Relaxed structures from a DFT study of CHCCHCCH adsorbed on Al/Ir-terminated IrAl(110)

They can include metastable forms and reference structures, such as a clean host or a free molecule. Learned potentials proposed many of the starting structures, and made any amorphous part.

A slab (Al32C5H3Ir32), relaxed in rev-vdW-DF2 with the first 32 atoms held:
72
Lattice="10.4141 0 0 -3.4714 9.8185 0 0 0 22.5" pbc="T T F"
Ir 0.868 1.227 6
Al 3.471 1.227 6
Ir 6.075 1.227 6
Al 8.678 1.227 6
Al 0 3.682 6
Ir 2.603 3.682 6
Al 5.207 3.682 6
Ir 7.81 3.682 6
Ir -0.868 6.136 6
Al 1.736 6.136 6
Ir 4.339 6.136 6
Al 6.943 6.136 6
Al -1.736 8.591 6
Ir 0.868 8.591 6
Al 3.471 8.591 6
Ir 6.075 8.591 6
Al 0 0 8.126
Ir 2.603 0 8.126
Al 5.207 0 8.126
Ir 7.81 0 8.126
Ir -0.868 2.455 8.126
Al 1.736 2.455 8.126
Ir 4.339 2.455 8.126
Al 6.943 2.455 8.126
Al -1.736 4.909 8.126
Ir 0.868 4.909 8.126
Al 3.471 4.909 8.126
Ir 6.075 4.909 8.126
Ir -2.603 7.364 8.126
Al 0 7.364 8.126
Ir 2.603 7.364 8.126
Al 5.207 7.364 8.126
Ir 0.866 1.208 10.204
Ir 6.029 1.26 10.246
Al -0.027 3.644 10.233
Ir 2.582 3.697 10.208
Ir 7.793 3.673 10.204
Ir -0.846 6.121 10.208
Ir 4.357 6.145 10.204
Al 1.762 6.174 10.232
Ir 0.87 8.611 10.204
Ir 6.121 8.558 10.246
Al 8.658 1.198 10.251
Al 3.462 1.253 10.287
Al 5.18 3.682 10.287
Al 6.97 6.136 10.287
Al -1.726 8.566 10.286
Al 3.492 8.62 10.251
Ir 9.499 2.388 12.242
Ir 0.868 4.909 12.185
Ir 2.651 7.43 12.242
Ir 2.604 0 12.274
Ir 7.811 0 12.286
Ir 6.075 4.909 12.274
Ir 4.265 2.507 12.365
Ir -2.529 7.312 12.365
Al 5.216 0.053 12.548
Al 1.657 2.386 12.485
Al 6.896 2.428 12.548
Al 8.64 4.812 12.485
Al 3.51 5.006 12.485
Al 0.078 7.432 12.485
Al 5.254 7.39 12.548
Al 6.934 9.766 12.548
C 1.799 4.25 13.934
C -0.065 5.568 13.934
C 2.96 3.429 13.982
C -1.225 6.388 13.981
C 0.867 4.908 14.799
H 3.358 3.147 14.965
H -1.624 6.67 14.964
H 0.866 4.907 15.896

A slab (Al32C5H3Ir32), relaxed in rev-vdW-DF2 with the first 32 atoms held:
72
Lattice="10.4141 0 0 -3.4714 9.8185 0 0 0 22.5" pbc="T T F"
Ir 0.868 1.227 6
Al 3.471 1.227 6
Ir 6.075 1.227 6
Al 8.678 1.227 6
Al 0 3.682 6
Ir 2.603 3.682 6
Al 5.207 3.682 6
Ir 7.81 3.682 6
Ir -0.868 6.136 6
Al 1.736 6.136 6
Ir 4.339 6.136 6
Al 6.943 6.136 6
Al -1.736 8.591 6
Ir 0.868 8.591 6
Al 3.471 8.591 6
Ir 6.075 8.591 6
Al 0 0 8.126
Ir 2.603 0 8.126
Al 5.207 0 8.126
Ir 7.81 0 8.126
Ir -0.868 2.455 8.126
Al 1.736 2.455 8.126
Ir 4.339 2.455 8.126
Al 6.943 2.455 8.126
Al -1.736 4.909 8.126
Ir 0.868 4.909 8.126
Al 3.471 4.909 8.126
Ir 6.075 4.909 8.126
Ir -2.603 7.364 8.126
Al 0 7.364 8.126
Ir 2.603 7.364 8.126
Al 5.207 7.364 8.126
Ir 0.85 1.231 10.208
Ir 6.045 1.238 10.204
Ir 2.604 3.686 10.234
Ir 7.8 3.697 10.237
Ir -0.857 6.132 10.211
Ir 4.363 6.125 10.231
Al -1.738 8.608 10.241
Ir 0.863 8.596 10.201
Al 3.462 8.581 10.237
Ir 6.067 8.59 10.194
Al 3.454 1.224 10.28
Al 8.674 1.208 10.275
Al 0.011 3.682 10.272
Al 5.201 3.68 10.281
Al 1.733 6.138 10.31
Al 6.932 6.163 10.285
Ir -0.788 2.429 12.297
Ir 2.608 7.423 12.289
Ir -2.576 7.456 12.266
Ir 4.295 9.736 12.263
Ir -0.871 9.804 12.283
Al 7.041 2.305 12.409
Ir 4.401 2.546 12.421
Ir 0.839 4.778 12.399
Ir 5.989 4.877 12.4
Al 8.597 5.061 12.355
Al 10.376 0.012 12.536
Al 1.82 2.414 12.532
Al 3.366 4.996 12.468
Al 0.037 7.364 12.48
Al 5.236 7.351 12.542
Al 5.18 0.046 12.552
C 9.021 3.606 13.921
C -0.497 4.643 14.05
C 5.154 3.599 14.069
C 6.561 3.742 14.069
C 7.74 3.293 14.605
H 4.555 3.988 14.901
H -0.506 5.322 14.916
H 7.741 2.59 15.448

A slab (Al32C5H3Ir32), relaxed in rev-vdW-DF2 with the first 32 atoms held:
72
Lattice="10.4141 0 0 -3.4714 9.8185 0 0 0 22.5" pbc="T T F"
Ir 0.868 1.227 6
Al 3.471 1.227 6
Ir 6.075 1.227 6
Al 8.678 1.227 6
Al 0 3.682 6
Ir 2.603 3.682 6
Al 5.207 3.682 6
Ir 7.81 3.682 6
Ir -0.868 6.136 6
Al 1.736 6.136 6
Ir 4.339 6.136 6
Al 6.943 6.136 6
Al -1.736 8.591 6
Ir 0.868 8.591 6
Al 3.471 8.591 6
Ir 6.075 8.591 6
Al 0 0 8.126
Ir 2.603 0 8.126
Al 5.207 0 8.126
Ir 7.81 0 8.126
Ir -0.868 2.455 8.126
Al 1.736 2.455 8.126
Ir 4.339 2.455 8.126
Al 6.943 2.455 8.126
Al -1.736 4.909 8.126
Ir 0.868 4.909 8.126
Al 3.471 4.909 8.126
Ir 6.075 4.909 8.126
Ir -2.603 7.364 8.126
Al 0 7.364 8.126
Ir 2.603 7.364 8.126
Al 5.207 7.364 8.126
Ir 6.071 1.212 10.178
Al 5.205 3.685 10.24
Ir 7.824 3.665 10.232
Ir -0.841 6.14 10.224
Ir 4.356 6.122 10.216
Al -1.746 8.613 10.228
Ir 0.863 8.59 10.201
Ir 6.06 8.601 10.197
Al 3.455 1.219 10.258
Al 8.657 1.206 10.276
Ir 0.817 1.282 10.273
Al 0.007 3.707 10.278
Ir 2.571 3.705 10.254
Al 6.93 6.148 10.29
Al 1.742 6.154 10.275
Al 3.459 8.575 10.251
Ir 4.391 2.436 12.227
Ir 5.996 4.902 12.341
Ir 2.595 7.38 12.283
Ir -2.616 7.48 12.257
Ir -0.899 9.78 12.265
Ir 4.289 9.761 12.277
Al 6.854 2.334 12.444
Ir 9.443 2.53 12.376
Ir 0.708 4.928 12.437
Al 3.429 4.936 12.427
Al 8.587 5.136 12.397
Al 10.367 0.039 12.505
Al 5.201 7.359 12.538
Al 1.899 2.345 12.56
Al -0.002 7.397 12.576
Al 1.687 9.795 12.559
C 8.312 3.476 13.865
C 7.171 4.239 13.942
C 0.259 3.678 14.038
C 1.638 3.66 14.071
C -0.908 3.089 14.569
H 2.216 4.04 14.919
H 6.916 4.636 14.935
H 9.542 2.355 15.378

A slab (Al32C5H3Ir32), relaxed in rev-vdW-DF2 with the first 32 atoms held:
72
Lattice="10.4141 0 0 -3.4714 9.8185 0 0 0 22.5" pbc="T T F"
Ir 0.868 1.227 6
Al 3.471 1.227 6
Ir 6.075 1.227 6
Al 8.678 1.227 6
Al 0 3.682 6
Ir 2.603 3.682 6
Al 5.207 3.682 6
Ir 7.81 3.682 6
Ir -0.868 6.136 6
Al 1.736 6.136 6
Ir 4.339 6.136 6
Al 6.943 6.136 6
Al -1.736 8.591 6
Ir 0.868 8.591 6
Al 3.471 8.591 6
Ir 6.075 8.591 6
Al 0 0 8.126
Ir 2.603 0 8.126
Al 5.207 0 8.126
Ir 7.81 0 8.126
Ir -0.868 2.455 8.126
Al 1.736 2.455 8.126
Ir 4.339 2.455 8.126
Al 6.943 2.455 8.126
Al -1.736 4.909 8.126
Ir 0.868 4.909 8.126
Al 3.471 4.909 8.126
Ir 6.075 4.909 8.126
Ir -2.603 7.364 8.126
Al 0 7.364 8.126
Ir 2.603 7.364 8.126
Al 5.207 7.364 8.126
Ir 0.857 1.242 10.237
Ir 6.075 1.231 10.234
Ir 2.614 3.677 10.211
Ir 7.834 3.67 10.232
Ir -0.876 6.135 10.194
Ir 4.334 6.142 10.2
Al 6.934 6.126 10.237
Al 1.733 6.153 10.241
Ir 0.85 8.595 10.208
Ir 6.045 8.602 10.204
Al 3.482 1.227 10.272
Al 8.672 1.225 10.282
Al -0.011 3.708 10.285
Al 5.205 3.683 10.31
Al -1.74 8.572 10.275
Al 3.454 8.588 10.281
Ir 0.895 5.002 12.266
Ir 6.079 4.969 12.289
Ir 2.6 7.35 12.283
Ir 7.765 7.281 12.262
Ir -0.788 9.791 12.297
Ir 7.872 0.092 12.423
Ir 4.31 2.323 12.399
Ir 9.46 2.423 12.402
Al 1.655 2.607 12.356
Al -3.372 9.67 12.409
Al 6.837 2.542 12.468
Al -1.707 4.896 12.543
Al 3.508 4.909 12.481
Al -0.038 7.375 12.536
Al 1.819 9.777 12.532
Al 5.18 7.411 12.552
C 2.079 1.149 13.921
C 2.974 2.187 14.05
C 8.627 1.143 14.071
C -0.38 1.287 14.069
C 0.798 0.837 14.604
H 8.028 1.53 14.905
H 2.963 2.866 14.916
H 0.797 0.134 15.447

A slab (Al32C5H3Ir32), relaxed in rev-vdW-DF2 with the first 32 atoms held:
72
Lattice="10.4141 0 0 -3.4714 9.8185 0 0 0 22.5" pbc="T T F"
Ir 0.868 1.227 6
Al 3.471 1.227 6
Ir 6.075 1.227 6
Al 8.678 1.227 6
Al 0 3.682 6
Ir 2.603 3.682 6
Al 5.207 3.682 6
Ir 7.81 3.682 6
Ir -0.868 6.136 6
Al 1.736 6.136 6
Ir 4.339 6.136 6
Al 6.943 6.136 6
Al -1.736 8.591 6
Ir 0.868 8.591 6
Al 3.471 8.591 6
Ir 6.075 8.591 6
Al 0 0 8.126
Ir 2.603 0 8.126
Al 5.207 0 8.126
Ir 7.81 0 8.126
Ir -0.868 2.455 8.126
Al 1.736 2.455 8.126
Ir 4.339 2.455 8.126
Al 6.943 2.455 8.126
Al -1.736 4.909 8.126
Ir 0.868 4.909 8.126
Al 3.471 4.909 8.126
Ir 6.075 4.909 8.126
Ir -2.603 7.364 8.126
Al 0 7.364 8.126
Ir 2.603 7.364 8.126
Al 5.207 7.364 8.126
Ir 0.864 1.222 10.198
Ir 6.03 1.245 10.245
Ir 2.593 3.667 10.233
Ir 7.801 3.69 10.217
Ir -0.837 6.1 10.245
Ir 4.36 6.166 10.206
Ir 0.879 8.585 10.217
Ir 6.073 8.588 10.207
Al 3.459 1.211 10.286
Al 8.676 1.217 10.268
Al -0.011 3.664 10.286
Al 5.218 3.685 10.251
Al 1.735 6.147 10.251
Al 6.967 6.147 10.27
Al -1.744 8.585 10.268
Al 3.473 8.618 10.27
Ir 9.539 2.425 12.29
Al 3.524 4.984 12.252
Ir 7.796 7.36 12.293
Ir -0.892 9.801 12.29
Ir 4.341 9.803 12.293
Al 1.695 2.397 12.436
Ir 4.369 2.53 12.404
Ir 6.062 4.833 12.374
Ir 0.929 4.962 12.404
Ir 2.536 7.326 12.374
Al 7.02 2.385 12.476
Al 8.674 4.89 12.503
Al -0.091 7.414 12.476
Al 5.205 7.361 12.514
Al 1.719 9.807 12.503
Al 6.932 9.803 12.572
C 5.558 3.527 14.008
C 4.177 3.774 14.046
C 2.165 5.197 14.046
C 1.472 6.418 14.008
C 3.308 4.68 14.683
H 6.145 3.129 14.846
H 0.902 6.839 14.846
H 3.735 5.283 15.495
